Relaxed structures from a DFT study of Ti on Si's site next to interstitial H in Si3N4 (P63/m)

They can include metastable forms, forms that only their symmetry keeps from distorting, and reference structures, such as a clean host or a free molecule. Many lattices were held, and may come from another functional. Learned potentials proposed many of the starting structures, and made any amorphous part.

A supercell with the defect (1 H, 48 N, 35 Si and 1 Ti atoms, net moment 1 μB), relaxed in r2SCAN:
85
Lattice="3.8027 -6.5865 -5.8122 3.8027 6.5865 -5.8122 7.6055 0 5.8122" pbc="T T T"
N 6.215 -1.964 -9.429
N 6.598 2.175 -9.433
N 9.997 -0.092 -9.21
Si 5.379 -1.523 -7.977
Si 7.388 2.709 -7.97
Si 10.029 -1.154 -7.923
Si 7.815 -2.651 -6.517
N 6.227 -1.961 -6.528
N 10.02 -0.223 -6.479
Si 5.192 1.154 -6.536
Si 9.827 1.494 -6.528
N 6.579 2.184 -6.524
N 5.178 -4.626 -5.082
Si 3.595 -3.915 -5.085
N 3.805 -2.197 -5.091
N 8.623 -2.159 -5.071
N 11.399 -2.214 -5.071
Si 5.391 -1.514 -5.079
Si 12.983 -1.538 -5.084
N 5.207 0.209 -5.085
N 12.843 0.192 -5.082
N 8.995 1.858 -5.07
Si 7.447 2.613 -5.08
N 7.808 4.243 -5.09
N 4.678 4.562 -5.082
H 4.268 5.507 -5.084
Si 10.03 -1.159 -5.049
Si 6.007 -5.012 -3.581
N 7.604 -4.357 -3.63
Si 7.818 -2.655 -3.628
N 6.234 -1.953 -3.63
N 10.029 -0.22 -3.604
Si 12.807 1.147 -3.627
Si 5.187 1.155 -3.635
Si 9.835 1.493 -3.624
N 3.808 2.201 -3.648
N 6.584 2.174 -3.636
N 11.421 2.181 -3.634
Si 3.981 3.906 -3.58
Si 2.413 -1.13 -2.254
Si 11.181 -3.909 -2.197
N 3.798 -2.164 -2.192
N 8.649 -2.192 -2.187
N 11.398 -2.197 -2.168
Si 5.4 -1.507 -2.178
Si 10.031 -1.159 -2.172
N 5.204 0.215 -2.185
N 12.819 0.203 -2.172
N 8.988 1.972 -2.187
Si 7.394 2.664 -2.182
N 4.819 4.41 -2.157
N 7.605 4.381 -2.173
Si 9.195 5.067 -2.195
N 5.179 -4.533 -2.128
N 2.374 -0.084 -0.958
N 6.305 -1.916 -0.751
Si 2.204 1.579 -0.771
Si 11.594 3.902 -0.774
Si 8.994 -5.444 -0.726
N 7.613 -4.406 -0.728
N 10.398 -4.424 -0.732
Si 7.843 -2.694 -0.743
N 9.998 -0.2 -0.74
Si 5.147 1.158 -0.735
Si 9.815 1.521 -0.733
N 6.581 2.144 -0.725
N 3.802 2.232 -0.723
N 11.415 2.198 -0.719
N 10.021 4.616 -0.738
N 8.652 -2.211 0.71
Si 5.48 -1.562 0.72
Si 10.029 -1.159 0.693
Ti 2.753 -0.899 0.725
N 5.062 0.164 0.723
N 8.982 1.988 0.707
Si 7.385 2.658 0.72
N 9.974 -0.195 2.107
Si 7.848 -2.694 2.168
N 6.301 -1.931 2.192
Si 5.144 1.153 2.184
Si 9.807 1.528 2.159
N 6.575 2.14 2.162
N 8.648 -2.203 3.619
N 5.212 0.202 3.632
N 8.983 2.056 3.587

A supercell with the defect (1 H, 48 N, 35 Si and 1 Ti atoms, net moment 1 μB), relaxed in HSE06:
85
Lattice="3.8027 -6.5865 -5.8122 3.8027 6.5865 -5.8122 7.6055 0 5.8122" pbc="T T T"
N 6.214 -1.966 -9.429
N 6.599 2.175 -9.433
N 10 -0.088 -9.214
Si 5.379 -1.525 -7.976
Si 7.385 2.712 -7.969
Si 10.031 -1.149 -7.925
Si 7.817 -2.65 -6.517
N 6.228 -1.962 -6.528
N 10.021 -0.222 -6.479
Si 5.191 1.153 -6.536
Si 9.828 1.496 -6.529
N 6.578 2.184 -6.523
N 5.18 -4.624 -5.082
Si 3.595 -3.915 -5.084
N 3.806 -2.197 -5.089
N 8.623 -2.156 -5.071
N 11.398 -2.214 -5.069
Si 5.392 -1.516 -5.078
Si 12.982 -1.54 -5.084
N 5.207 0.207 -5.086
N 12.845 0.191 -5.082
N 8.997 1.855 -5.07
Si 7.449 2.61 -5.079
N 7.811 4.24 -5.086
N 4.671 4.564 -5.082
H 4.249 5.501 -5.084
Si 10.031 -1.157 -5.048
N 3.808 2.201 -3.65
Si 6.006 -5.008 -3.578
N 7.604 -4.357 -3.634
Si 7.82 -2.655 -3.629
N 6.235 -1.954 -3.63
N 10.03 -0.219 -3.603
Si 12.807 1.146 -3.627
Si 5.186 1.154 -3.635
Si 9.836 1.494 -3.624
N 6.584 2.173 -3.636
N 11.422 2.181 -3.635
Si 3.98 3.904 -3.58
Si 2.414 -1.125 -2.252
Si 11.178 -3.908 -2.197
N 3.798 -2.163 -2.19
N 8.651 -2.192 -2.187
N 11.397 -2.197 -2.164
Si 5.4 -1.51 -2.177
Si 10.033 -1.158 -2.171
N 5.205 0.214 -2.186
N 12.82 0.201 -2.172
N 8.987 1.973 -2.187
Si 7.392 2.665 -2.182
N 4.819 4.413 -2.158
N 7.604 4.381 -2.17
Si 9.195 5.065 -2.195
N 5.178 -4.53 -2.127
N 2.38 -0.08 -0.955
N 6.307 -1.918 -0.751
Si 2.203 1.585 -0.774
Si 11.593 3.901 -0.775
Si 8.995 -5.445 -0.726
N 7.615 -4.406 -0.731
N 10.399 -4.425 -0.731
Si 7.846 -2.695 -0.743
N 9.998 -0.199 -0.739
Si 5.146 1.156 -0.736
Si 9.814 1.523 -0.733
N 6.58 2.143 -0.726
N 3.803 2.234 -0.725
N 11.415 2.197 -0.722
N 10.02 4.614 -0.738
N 8.654 -2.211 0.71
Si 5.481 -1.566 0.72
Si 10.031 -1.158 0.694
Ti 2.75 -0.91 0.724
N 5.063 0.162 0.722
N 8.981 1.99 0.706
Si 7.383 2.659 0.72
N 9.972 -0.193 2.107
Si 7.851 -2.694 2.168
N 6.303 -1.931 2.192
Si 5.142 1.151 2.183
Si 9.807 1.53 2.158
N 6.574 2.14 2.162
N 8.65 -2.201 3.62
N 5.213 0.201 3.632
N 8.981 2.058 3.585

A supercell with the defect (1 H, 48 N, 35 Si and 1 Ti atoms, net moment 1 μB), relaxed in PBEsol:
85
Lattice="3.8027 -6.5865 -5.8122 3.8027 6.5865 -5.8122 7.6055 0 5.8122" pbc="T T T"
N 6.234 -1.971 -9.432
N 6.579 2.173 -9.434
N 9.997 -0.086 -9.216
Si 5.388 -1.542 -7.98
Si 7.369 2.71 -7.973
Si 10.043 -1.148 -7.922
Si 7.831 -2.655 -6.517
N 6.237 -1.973 -6.529
N 10.029 -0.21 -6.481
Si 5.18 1.139 -6.538
Si 9.818 1.508 -6.533
N 6.562 2.181 -6.526
N 5.16 -4.612 -5.081
Si 3.571 -3.91 -5.085
N 3.802 -2.195 -5.092
N 8.639 -2.157 -5.071
N 11.402 -2.216 -5.07
Si 12.994 -1.554 -5.084
Si 5.396 -1.53 -5.08
N 5.203 0.194 -5.086
N 12.837 0.178 -5.082
N 8.982 1.868 -5.072
Si 7.425 2.611 -5.08
N 7.784 4.249 -5.088
N 4.719 4.58 -5.082
H 4.295 5.533 -5.084
Si 10.043 -1.148 -5.048
N 3.811 2.204 -3.652
Si 6 -5 -3.59
N 7.603 -4.357 -3.63
Si 7.834 -2.657 -3.628
N 6.242 -1.964 -3.631
N 10.034 -0.206 -3.605
Si 5.176 1.141 -3.634
Si 12.794 1.132 -3.628
Si 9.827 1.508 -3.625
N 6.569 2.17 -3.633
N 11.418 2.18 -3.635
Si 4.011 3.908 -3.586
Si 2.421 -1.122 -2.256
Si 11.164 -3.91 -2.197
N 3.797 -2.166 -2.195
N 8.662 -2.188 -2.186
N 11.398 -2.2 -2.17
Si 5.403 -1.525 -2.178
Si 10.042 -1.146 -2.171
N 5.196 0.199 -2.185
N 12.813 0.186 -2.173
N 8.98 1.984 -2.186
Si 7.378 2.662 -2.179
N 4.838 4.408 -2.155
N 7.608 4.376 -2.166
Si 9.204 5.05 -2.192
N 5.168 -4.523 -2.133
N 2.368 -0.079 -0.951
Si 2.197 1.592 -0.76
Si 11.623 3.905 -0.767
Si 8.981 -5.457 -0.726
N 7.61 -4.405 -0.729
N 10.38 -4.427 -0.733
Si 7.857 -2.696 -0.743
N 6.309 -1.925 -0.75
N 10.004 -0.183 -0.74
Si 5.133 1.143 -0.734
Si 9.812 1.541 -0.731
N 6.569 2.131 -0.722
N 3.801 2.231 -0.723
N 11.418 2.201 -0.716
N 10.039 4.609 -0.736
N 8.664 -2.207 0.709
Si 5.476 -1.58 0.721
Si 10.037 -1.144 0.693
Ti 2.79 -0.857 0.725
N 5.032 0.144 0.723
N 8.977 2.003 0.709
Si 7.371 2.658 0.722
N 9.978 -0.179 2.109
Si 7.861 -2.698 2.166
N 6.307 -1.94 2.191
Si 5.129 1.139 2.184
Si 9.804 1.547 2.164
N 6.563 2.128 2.162
N 8.663 -2.204 3.616
N 5.204 0.187 3.632
N 8.976 2.07 3.592

A supercell with the defect (1 H, 48 N, 35 Si and 1 Ti atoms, net moment 1 μB), relaxed in RPBE:
85
Lattice="3.8027 -6.5865 -5.8122 3.8027 6.5865 -5.8122 7.6055 0 5.8122" pbc="T T T"
N 6.231 -1.968 -9.432
N 6.586 2.17 -9.433
N 9.98 -0.087 -9.214
Si 5.387 -1.539 -7.979
Si 7.371 2.711 -7.971
Si 10.038 -1.148 -7.922
Si 7.828 -2.654 -6.517
N 6.238 -1.967 -6.528
N 10.024 -0.213 -6.48
Si 5.184 1.141 -6.537
Si 9.819 1.504 -6.533
N 6.566 2.181 -6.525
N 5.163 -4.615 -5.081
Si 3.576 -3.911 -5.085
N 3.803 -2.195 -5.091
N 8.634 -2.156 -5.071
N 11.401 -2.216 -5.071
Si 12.992 -1.551 -5.084
Si 5.397 -1.527 -5.079
N 5.207 0.197 -5.086
N 12.842 0.18 -5.082
N 8.981 1.856 -5.072
Si 7.431 2.608 -5.08
N 7.798 4.243 -5.089
N 4.708 4.583 -5.082
H 4.281 5.526 -5.084
Si 10.039 -1.15 -5.048
N 3.81 2.204 -3.653
Si 5.998 -5.001 -3.587
N 7.603 -4.358 -3.63
Si 7.831 -2.656 -3.628
N 6.243 -1.958 -3.63
N 10.031 -0.21 -3.604
Si 5.179 1.143 -3.635
Si 12.798 1.134 -3.628
Si 9.828 1.503 -3.625
N 6.572 2.17 -3.634
N 11.418 2.179 -3.635
Si 4.004 3.908 -3.585
Si 2.416 -1.121 -2.256
Si 11.167 -3.911 -2.197
N 3.797 -2.162 -2.191
N 8.66 -2.189 -2.187
N 11.398 -2.199 -2.169
Si 5.404 -1.521 -2.177
Si 10.039 -1.148 -2.171
N 5.199 0.203 -2.185
N 12.818 0.189 -2.173
N 8.98 1.98 -2.187
Si 7.38 2.662 -2.18
N 4.833 4.408 -2.155
N 7.607 4.378 -2.171
Si 9.203 5.054 -2.194
N 5.17 -4.521 -2.13
N 2.35 -0.08 -0.954
N 6.316 -1.914 -0.751
Si 2.196 1.59 -0.762
Si 11.617 3.905 -0.769
Si 8.984 -5.456 -0.726
N 7.61 -4.406 -0.728
N 10.387 -4.431 -0.733
Si 7.856 -2.696 -0.743
N 9.997 -0.186 -0.74
Si 5.138 1.146 -0.735
Si 9.811 1.537 -0.732
N 6.575 2.13 -0.724
N 3.801 2.23 -0.722
N 11.417 2.2 -0.716
N 10.035 4.611 -0.737
N 8.664 -2.209 0.71
Si 5.483 -1.576 0.72
Si 10.034 -1.146 0.693
Ti 2.786 -0.865 0.724
N 5.046 0.149 0.723
N 8.976 1.999 0.708
Si 7.374 2.657 0.721
N 9.971 -0.18 2.108
Si 7.861 -2.698 2.167
N 6.313 -1.931 2.192
Si 5.134 1.141 2.184
Si 9.804 1.544 2.162
N 6.569 2.125 2.162
N 8.662 -2.206 3.617
N 5.208 0.189 3.632
N 8.978 2.071 3.59
